Relaxed surfaces of ScTiB4 (P6/mmm)

Miller indices refer to the conventional cell with roughly a = 3.1 Å, c = 6.8 Å. A slab's termination, or an adsorbate's site, needn't be the most stable one. Unless it was free, the lattice is the bulk crystal's, which may come from another functional.

A (0001) slab (16 B, 4 Sc and 4 Ti atoms), relaxed in r2SCAN:
24
Lattice="3.0721 0 0 0 5.321 0 0 0 28.469" pbc="T T F"
Sc 0 0 7.596
B 1.536 0.908 9.24
B 1.536 4.413 9.24
B 0 1.779 9.263
B 0 3.542 9.263
Ti 0 0 10.832
Ti 1.536 2.66 10.838
B 1.536 0.889 12.447
B 0 1.775 12.443
B 0 3.546 12.443
B 1.536 4.432 12.447
Sc 0 0 14.222
Sc 1.536 2.66 14.247
B 1.536 0.886 16.026
B 0 1.771 16.022
B 0 3.55 16.022
B 1.536 4.435 16.026
Ti 0 0 17.631
Ti 1.536 2.66 17.637
B 1.536 0.881 19.206
B 0 1.753 19.229
B 0 3.568 19.229
B 1.536 4.44 19.206
Sc 1.536 2.66 20.873

A (0001) slab (8 B, 2 Sc and 2 Ti atoms), relaxed in r2SCAN with the first 6 atoms held:
12
Lattice="3.0721 0 0 -1.536 2.6605 0 0 0 26.6777" pbc="T T F"
B 1.536 0.887 10.652
B 0 1.774 10.652
Sc 0 0 12.443
B 1.536 0.887 14.235
B 0 1.774 14.235
Ti 0 0 15.835
B 1.536 0.887 7.54
B 0 1.774 7.54
Ti 0 0 8.998
B 1.536 0.887 17.442
B 0 1.774 17.442
Sc 0 0 19.17

A (10-12) slab (20 B, 5 Sc and 5 Ti atoms), relaxed in r2SCAN:
30
Lattice="3.0721 0 0 0 8.6222 0 0 0 24.0891" pbc="T T F"
B 1.536 3.431 7.613
Sc 0 5.342 7.748
B 0 7.988 7.743
Ti 1.536 1.003 7.919
B 0 2.861 8.088
B 1.536 7.356 8.256
B 0 1.721 9.547
B 1.536 6.188 9.621
Sc 1.536 3.704 9.975
Ti 0 7.981 10.005
B 1.536 1.184 10.246
B 0 5.645 10.324
B 1.536 0.098 11.659
B 0 4.553 11.734
Sc 0 2.055 12.045
Ti 1.536 6.366 12.045
B 1.536 4.012 12.43
B 0 8.178 12.355
B 1.536 2.925 13.843
B 0 7.087 13.766
Sc 1.536 0.405 14.114
Ti 0 4.751 14.084
B 0 2.389 14.542
B 1.536 6.544 14.468
B 1.536 5.376 15.833
B 0 1.249 16.001
Ti 1.536 3.107 16.17
B 0 4.744 16.346
Sc 0 7.39 16.341
B 1.536 0.679 16.476

A (10-13) slab (48 B, 12 Sc and 12 Ti atoms), relaxed in r2SCAN:
72
Lattice="3.0721 0 0 0 20.9508 0 0 0 25.2386" pbc="T T F"
Sc 0 0.231 7.472
B 0 2.65 7.893
B 1.536 13.077 7.916
B 1.536 1.937 8.282
B 0 12.384 8.342
Ti 0 14.61 8.339
Ti 1.536 4.212 8.398
B 0 17.026 8.515
B 1.536 6.62 8.571
B 0 5.978 8.923
B 1.536 16.408 8.859
Sc 0 8.476 9.05
Sc 1.536 18.907 9.087
B 1.536 0.499 9.375
B 0 10.973 9.408
B 1.536 10.276 9.936
B 0 20.758 9.919
Ti 0 2.168 10.107
B 0 4.577 10.135
Ti 1.536 12.617 10.082
B 1.536 15.03 10.088
B 1.536 3.911 10.708
B 0 14.376 10.681
Sc 1.536 6.43 10.929
Sc 0 16.892 10.896
B 1.536 8.927 11.073
B 0 19.4 11.065
B 1.536 18.727 11.644
B 0 8.264 11.662
Ti 1.536 0.149 11.778
Ti 0 10.628 11.755
B 0 13.023 11.846
B 1.536 2.556 11.868
B 0 1.884 12.437
B 1.536 12.347 12.415
Sc 0 4.394 12.637
Sc 1.536 14.869 12.601
B 0 6.917 12.823
B 1.536 17.379 12.802
B 1.536 6.241 13.393
B 0 16.707 13.371
Ti 1.536 8.636 13.484
Ti 0 19.115 13.461
B 0 0.536 13.595
B 1.536 10.999 13.576
B 0 10.337 14.165
B 1.536 20.815 14.174
Sc 1.536 2.372 14.343
Sc 0 12.833 14.31
B 0 15.353 14.53
B 1.536 4.888 14.558
B 1.536 14.687 15.104
Ti 1.536 17.096 15.131
B 0 4.234 15.151
Ti 0 6.646 15.156
B 0 8.987 15.303
B 1.536 19.456 15.32
B 1.536 8.291 15.831
B 0 18.764 15.864
Sc 0 0.357 16.152
Sc 1.536 10.787 16.189
B 1.536 13.286 16.315
B 0 2.856 16.379
B 1.536 2.238 16.723
B 0 12.644 16.667
Ti 0 15.051 16.84
Ti 1.536 4.654 16.899
B 1.536 6.88 16.896
B 0 17.327 16.957
B 0 6.187 17.323
B 1.536 16.614 17.346
Sc 1.536 19.032 17.767

A (11-24) slab (36 B, 9 Sc and 9 Ti atoms), relaxed in r2SCAN:
54
Lattice="5.321 0 0 0 9.1532 0 0 0 24.1361" pbc="T T F"
Sc 0 5.112 7.461
Ti 0 0.458 7.626
B 0.8 2.665 7.595
B 4.521 2.665 7.595
B 0.827 7.484 7.743
B 4.494 7.484 7.743
B 1.786 1.612 8.539
B 3.535 1.612 8.539
Sc 2.66 3.974 8.579
Ti 2.66 8.537 8.648
B 1.767 6.383 8.687
B 3.554 6.383 8.687
B 0.884 0.609 9.748
B 4.437 0.609 9.748
Sc 0 2.982 9.833
B 0.888 5.329 9.826
B 4.433 5.329 9.826
Ti 0 7.523 9.884
Sc 2.66 1.944 10.898
Ti 2.66 6.495 10.925
B 1.781 8.724 10.873
B 3.54 8.724 10.873
B 1.777 4.29 10.96
B 3.544 4.29 10.96
B 0.893 7.697 12.024
B 4.428 7.697 12.024
Sc 0 0.905 12.068
B 0.893 3.265 12.112
B 4.428 3.265 12.112
Ti 0 5.481 12.068
Ti 2.66 4.467 13.211
B 1.777 6.672 13.176
B 3.544 6.672 13.176
Sc 2.66 9.018 13.238
B 1.781 2.239 13.263
B 3.54 2.239 13.263
Ti 0 3.439 14.252
B 0.888 5.633 14.31
B 4.433 5.633 14.31
Sc 0 7.98 14.303
B 0.884 1.2 14.388
B 4.437 1.2 14.388
B 1.767 4.579 15.449
B 3.554 4.579 15.449
Ti 2.66 2.425 15.488
B 1.786 0.197 15.597
B 3.535 0.197 15.597
Sc 2.66 6.989 15.557
B 0.827 3.478 16.393
B 4.494 3.478 16.393
Ti 0 1.351 16.51
B 0.8 8.297 16.541
B 4.521 8.297 16.541
Sc 0 5.85 16.675
